Relaxed structures from a DFT study of SiCl2I adsorbed on Ni-terminated δ-Ni2Si(100) (axes b < a < c)

They can include metastable forms and reference structures, such as a clean host or a free molecule. Learned potentials proposed many of the starting structures, and made any amorphous part.

A slab (Cl2INi48Si25), relaxed in rev-vdW-DF2 with the first 32 atoms held:
76
Lattice="10.2355 0 0 -0.551 10.2207 0 0 0 22.5" pbc="T T F"
Ni 0.311 1.679 6
Ni 7.85 4.234 6
Ni 5.154 6.789 6
Ni 2.457 9.344 6
Ni 4.737 0.949 6.646
Ni 2.041 3.504 6.646
Ni 9.58 6.059 6.646
Ni 6.883 8.614 6.646
Si 9.008 0.055 6.872
Si 6.311 2.61 6.872
Si 3.615 5.165 6.872
Si 0.918 7.72 6.872
Si 2.542 1.332 7.232
Si -0.155 3.887 7.232
Si 7.384 6.443 7.232
Si 4.687 8.998 7.232
Ni 8.507 2.226 7.459
Ni 5.81 4.782 7.459
Ni 3.114 7.337 7.459
Ni 0.417 9.892 7.459
Ni 6.777 0.401 8.104
Ni 4.081 2.956 8.104
Ni 1.384 5.511 8.104
Ni 8.923 8.067 8.104
Ni 0.762 2.154 8.508
Ni 8.3 4.709 8.508
Ni 5.604 7.264 8.508
Ni 2.907 9.819 8.508
Ni 9.268 0.329 9.154
Ni 6.571 2.884 9.154
Ni 3.874 5.439 9.154
Ni 1.178 7.994 9.154
Si 4.986 1.233 9.325
Si 9.843 6.32 9.349
Si 7.138 8.875 9.295
Si 2.296 3.78 9.36
Si 8.747 2.483 9.752
Si 6.044 5.026 9.794
Si 3.348 7.585 9.787
Si 0.664 10.141 9.768
Ni 2.775 1.587 9.934
Ni 7.624 6.684 9.929
Ni 4.929 9.264 9.901
Ni 0.079 4.136 9.959
Ni 4.485 3.421 10.534
Ni 1.822 5.946 10.532
Ni 9.41 8.495 10.549
Ni 7.183 0.919 10.596
Ni 0.319 1.677 11.024
Ni 5.197 6.846 11.043
Ni 7.882 4.196 11.073
Ni 2.452 9.384 11.066
Ni 6.86 8.594 11.524
Ni 4.725 0.926 11.556
Ni 1.998 3.465 11.595
Ni 9.522 6.041 11.591
Si 8.972 -0.001 11.859
Si 0.858 7.639 12.147
Si 6.254 2.565 12.184
Ni 5.773 4.782 12.221
Ni 3.094 7.305 12.226
Si 4.667 8.983 12.214
Si 2.534 1.314 12.265
Si -0.191 3.864 12.3
Si 3.528 5.085 12.292
Si 7.369 6.453 12.279
Ni 8.51 2.167 12.43
Ni 0.408 9.88 12.41
Ni 4.062 2.916 12.881
Ni 1.33 5.483 12.883
Ni 8.886 8.099 12.949
Ni 6.757 0.338 12.965
Si 8.556 1.453 14.492
I -0.493 9.603 14.893
Cl 6.816 0.405 15.295
Cl 9.047 2.698 16.093

A slab (Cl2INi48Si25), relaxed in rev-vdW-DF2 with the first 32 atoms held:
76
Lattice="10.2355 0 0 -0.551 10.2207 0 0 0 22.5" pbc="T T F"
Ni 0.311 1.679 6
Ni 7.85 4.234 6
Ni 5.154 6.789 6
Ni 2.457 9.344 6
Ni 4.737 0.949 6.646
Ni 2.041 3.504 6.646
Ni 9.58 6.059 6.646
Ni 6.883 8.614 6.646
Si 9.008 0.055 6.872
Si 6.311 2.61 6.872
Si 3.615 5.165 6.872
Si 0.918 7.72 6.872
Si 2.542 1.332 7.232
Si -0.155 3.887 7.232
Si 7.384 6.443 7.232
Si 4.687 8.998 7.232
Ni 8.507 2.226 7.459
Ni 5.81 4.782 7.459
Ni 3.114 7.337 7.459
Ni 0.417 9.892 7.459
Ni 6.777 0.401 8.104
Ni 4.081 2.956 8.104
Ni 1.384 5.511 8.104
Ni 8.923 8.067 8.104
Ni 0.762 2.154 8.508
Ni 8.3 4.709 8.508
Ni 5.604 7.264 8.508
Ni 2.907 9.819 8.508
Ni 9.268 0.329 9.154
Ni 6.571 2.884 9.154
Ni 3.874 5.439 9.154
Ni 1.178 7.994 9.154
Si 5.007 1.211 9.311
Si 2.281 3.772 9.284
Si 9.822 6.338 9.369
Si 7.151 8.88 9.358
Si 6.055 5.037 9.735
Si 8.735 2.473 9.803
Si 3.339 7.596 9.773
Si 0.644 10.133 9.784
Ni 2.799 1.594 9.881
Ni 0.062 4.132 9.94
Ni 4.934 9.241 9.926
Ni 7.62 6.685 9.972
Ni 7.218 0.829 10.537
Ni 1.729 5.989 10.544
Ni 9.34 8.506 10.54
Ni 4.581 3.402 10.6
Ni 5.203 6.798 11.031
Ni 2.513 9.437 11.036
Ni 0.386 1.718 11.056
Ni 7.757 4.267 11.11
Ni 4.735 0.975 11.543
Ni 2.063 3.459 11.512
Ni 9.552 5.981 11.623
Ni 6.859 8.594 11.593
Si 3.565 5.161 11.792
Si 2.525 1.287 12.21
Ni 8.526 2.199 12.217
Si 6.288 2.582 12.195
Ni 3.095 7.37 12.171
Si 0.826 7.618 12.24
Ni 0.393 9.836 12.221
Si -0.101 3.866 12.288
Si 7.339 6.41 12.319
Si 4.684 9.026 12.258
Si 8.398 10.195 12.288
Ni 5.69 4.811 12.514
Ni 6.752 0.405 12.89
Ni 8.879 8.011 12.897
Ni 4.069 2.935 13.036
Ni 1.492 5.477 12.95
Si 4.574 4.618 14.422
I 2.896 1.67 14.909
Cl 2.669 5.604 14.976
Cl 5.484 4.548 16.277

A slab (Cl2INi48Si25), relaxed in rev-vdW-DF2 with the first 32 atoms held:
76
Lattice="10.2355 0 0 -0.551 10.2207 0 0 0 22.5" pbc="T T F"
Ni 0.311 1.679 6
Ni 7.85 4.234 6
Ni 5.154 6.789 6
Ni 2.457 9.344 6
Ni 4.737 0.949 6.646
Ni 2.041 3.504 6.646
Ni 9.58 6.059 6.646
Ni 6.883 8.614 6.646
Si 9.008 0.055 6.872
Si 6.311 2.61 6.872
Si 3.615 5.165 6.872
Si 0.918 7.72 6.872
Si 2.542 1.332 7.232
Si -0.155 3.887 7.232
Si 7.384 6.443 7.232
Si 4.687 8.998 7.232
Ni 8.507 2.226 7.459
Ni 5.81 4.782 7.459
Ni 3.114 7.337 7.459
Ni 0.417 9.892 7.459
Ni 6.777 0.401 8.104
Ni 4.081 2.956 8.104
Ni 1.384 5.511 8.104
Ni 8.923 8.067 8.104
Ni 0.762 2.154 8.508
Ni 8.3 4.709 8.508
Ni 5.604 7.264 8.508
Ni 2.907 9.819 8.508
Ni 9.268 0.329 9.154
Ni 6.571 2.884 9.154
Ni 3.874 5.439 9.154
Ni 1.178 7.994 9.154
Si 2.286 3.767 9.233
Si 5.012 1.212 9.361
Si 9.832 6.346 9.369
Si 7.141 8.895 9.374
Si 6.065 5.034 9.724
Si 8.72 2.478 9.81
Si 3.355 7.593 9.752
Si 0.643 10.139 9.791
Ni 2.799 1.59 9.898
Ni 0.073 4.147 9.89
Ni 7.625 6.693 9.94
Ni 4.924 9.244 9.959
Ni 9.329 8.508 10.537
Ni 7.201 0.842 10.55
Ni 4.65 3.369 10.633
Ni 1.771 6.028 10.582
Ni 5.2 6.778 11.001
Ni 2.481 9.338 11.041
Ni 0.327 1.711 11.079
Ni 7.764 4.28 11.112
Ni 2.006 3.494 11.424
Ni 4.693 0.933 11.604
Ni 9.608 5.98 11.633
Ni 6.841 8.574 11.606
Si 3.627 5.121 11.746
Si 2.49 1.26 12.177
Si -0.18 3.836 12.19
Si 0.843 7.622 12.238
Ni 0.364 9.838 12.224
Ni 8.447 2.201 12.255
Si 6.193 2.552 12.333
Si 7.392 6.411 12.254
Ni 3.108 7.314 12.314
Si 4.658 8.978 12.31
Si 8.365 10.2 12.319
Ni 5.746 4.799 12.581
Ni 6.72 0.366 12.916
Ni 3.854 2.947 12.948
Ni 8.892 8.014 12.898
Ni 1.618 5.369 13.067
Si 3.251 6.513 14.315
I 2.223 3.581 14.838
Cl 5.203 5.628 14.753
Cl 2.783 7.385 16.13

A slab (Cl2INi48Si25), relaxed in rev-vdW-DF2 with the first 32 atoms held:
76
Lattice="10.2355 0 0 -0.551 10.2207 0 0 0 22.5" pbc="T T F"
Ni 0.311 1.679 6
Ni 7.85 4.234 6
Ni 5.154 6.789 6
Ni 2.457 9.344 6
Ni 4.737 0.949 6.646
Ni 2.041 3.504 6.646
Ni 9.58 6.059 6.646
Ni 6.883 8.614 6.646
Si 9.008 0.055 6.872
Si 6.311 2.61 6.872
Si 3.615 5.165 6.872
Si 0.918 7.72 6.872
Si 2.542 1.332 7.232
Si -0.155 3.887 7.232
Si 7.384 6.443 7.232
Si 4.687 8.998 7.232
Ni 8.507 2.226 7.459
Ni 5.81 4.782 7.459
Ni 3.114 7.337 7.459
Ni 0.417 9.892 7.459
Ni 6.777 0.401 8.104
Ni 4.081 2.956 8.104
Ni 1.384 5.511 8.104
Ni 8.923 8.067 8.104
Ni 0.762 2.154 8.508
Ni 8.3 4.709 8.508
Ni 5.604 7.264 8.508
Ni 2.907 9.819 8.508
Ni 9.268 0.329 9.154
Ni 6.571 2.884 9.154
Ni 3.874 5.439 9.154
Ni 1.178 7.994 9.154
Si 4.992 1.229 9.33
Si 9.847 6.328 9.345
Si 7.141 8.883 9.286
Si 2.301 3.78 9.357
Si 8.751 2.485 9.725
Si 6.041 5.011 9.803
Si 3.346 7.581 9.791
Si 0.637 10.128 9.79
Ni 2.767 1.575 9.928
Ni 0.083 4.138 9.932
Ni 7.618 6.673 9.902
Ni 4.934 9.263 9.919
Ni 4.479 3.403 10.536
Ni 1.803 5.951 10.536
Ni 7.235 0.939 10.612
Ni 9.345 8.46 10.572
Ni 0.267 1.725 11.041
Ni 2.495 9.382 11.045
Ni 7.893 4.156 11.084
Ni 5.179 6.818 11.065
Ni 6.851 8.572 11.481
Ni 4.725 0.921 11.55
Ni 2.007 3.455 11.587
Ni 9.525 6.029 11.577
Si 8.379 10.218 12.034
Si 6.265 2.522 12.236
Ni 5.781 4.737 12.219
Si 7.359 6.41 12.219
Ni 3.063 7.297 12.226
Si 4.648 8.958 12.243
Ni 0.387 9.872 12.19
Si 2.528 1.304 12.26
Si -0.184 3.865 12.252
Si 3.538 5.078 12.292
Si 0.82 7.639 12.277
Ni 8.517 2.187 12.615
Ni 6.722 0.29 12.916
Ni 4.057 2.896 12.897
Ni 1.333 5.466 12.887
Ni 8.847 8.066 12.96
Si 6.909 10.162 14.924
I 9.011 2.062 15.188
Cl 8.364 8.519 15.169
Cl 5.912 10.033 16.743

A slab (Cl2INi48Si25), relaxed in rev-vdW-DF2 with the first 32 atoms held:
76
Lattice="10.2355 0 0 -0.551 10.2207 0 0 0 22.5" pbc="T T F"
Ni 0.311 1.679 6
Ni 7.85 4.234 6
Ni 5.154 6.789 6
Ni 2.457 9.344 6
Ni 4.737 0.949 6.646
Ni 2.041 3.504 6.646
Ni 9.58 6.059 6.646
Ni 6.883 8.614 6.646
Si 9.008 0.055 6.872
Si 6.311 2.61 6.872
Si 3.615 5.165 6.872
Si 0.918 7.72 6.872
Si 2.542 1.332 7.232
Si -0.155 3.887 7.232
Si 7.384 6.443 7.232
Si 4.687 8.998 7.232
Ni 8.507 2.226 7.459
Ni 5.81 4.782 7.459
Ni 3.114 7.337 7.459
Ni 0.417 9.892 7.459
Ni 6.777 0.401 8.104
Ni 4.081 2.956 8.104
Ni 1.384 5.511 8.104
Ni 8.923 8.067 8.104
Ni 0.762 2.154 8.508
Ni 8.3 4.709 8.508
Ni 5.604 7.264 8.508
Ni 2.907 9.819 8.508
Ni 9.268 0.329 9.154
Ni 6.571 2.884 9.154
Ni 3.874 5.439 9.154
Ni 1.178 7.994 9.154
Si 5.007 1.215 9.345
Si 2.293 3.769 9.269
Si 9.831 6.341 9.333
Si 7.141 8.89 9.342
Si 8.729 2.467 9.792
Si 6.051 5.017 9.78
Si 3.338 7.588 9.778
Si 0.644 10.129 9.79
Ni 2.781 1.575 9.89
Ni 0.075 4.14 9.887
Ni 7.621 6.695 9.927
Ni 4.925 9.248 9.932
Ni 7.203 0.844 10.545
Ni 9.338 8.52 10.545
Ni 4.535 3.351 10.579
Ni 1.765 5.98 10.582
Ni 5.2 6.837 11.03
Ni 0.331 1.704 11.058
Ni 7.895 4.287 11.059
Ni 2.5 9.382 11.056
Ni 2.011 3.479 11.484
Ni 4.705 0.943 11.589
Ni 9.587 6.029 11.572
Ni 6.873 8.603 11.575
Si 3.603 5.143 11.84
Si 2.515 1.333 12.19
Ni 8.465 2.212 12.241
Si -0.158 3.855 12.19
Ni 5.806 4.765 12.248
Si 0.863 7.644 12.233
Ni 0.4 9.862 12.24
Si 6.221 2.54 12.284
Si 7.381 6.44 12.252
Ni 3.101 7.322 12.254
Si 4.683 8.989 12.258
Si 8.397 10.218 12.286
Ni 6.746 0.366 12.904
Ni 8.897 8.036 12.898
Ni 3.984 3.016 12.988
Ni 1.426 5.416 13.013
Si 3.236 4.888 14.274
Cl 3.586 2.962 15.264
Cl 4.451 6.141 15.393
I 0.783 5.358 15.476
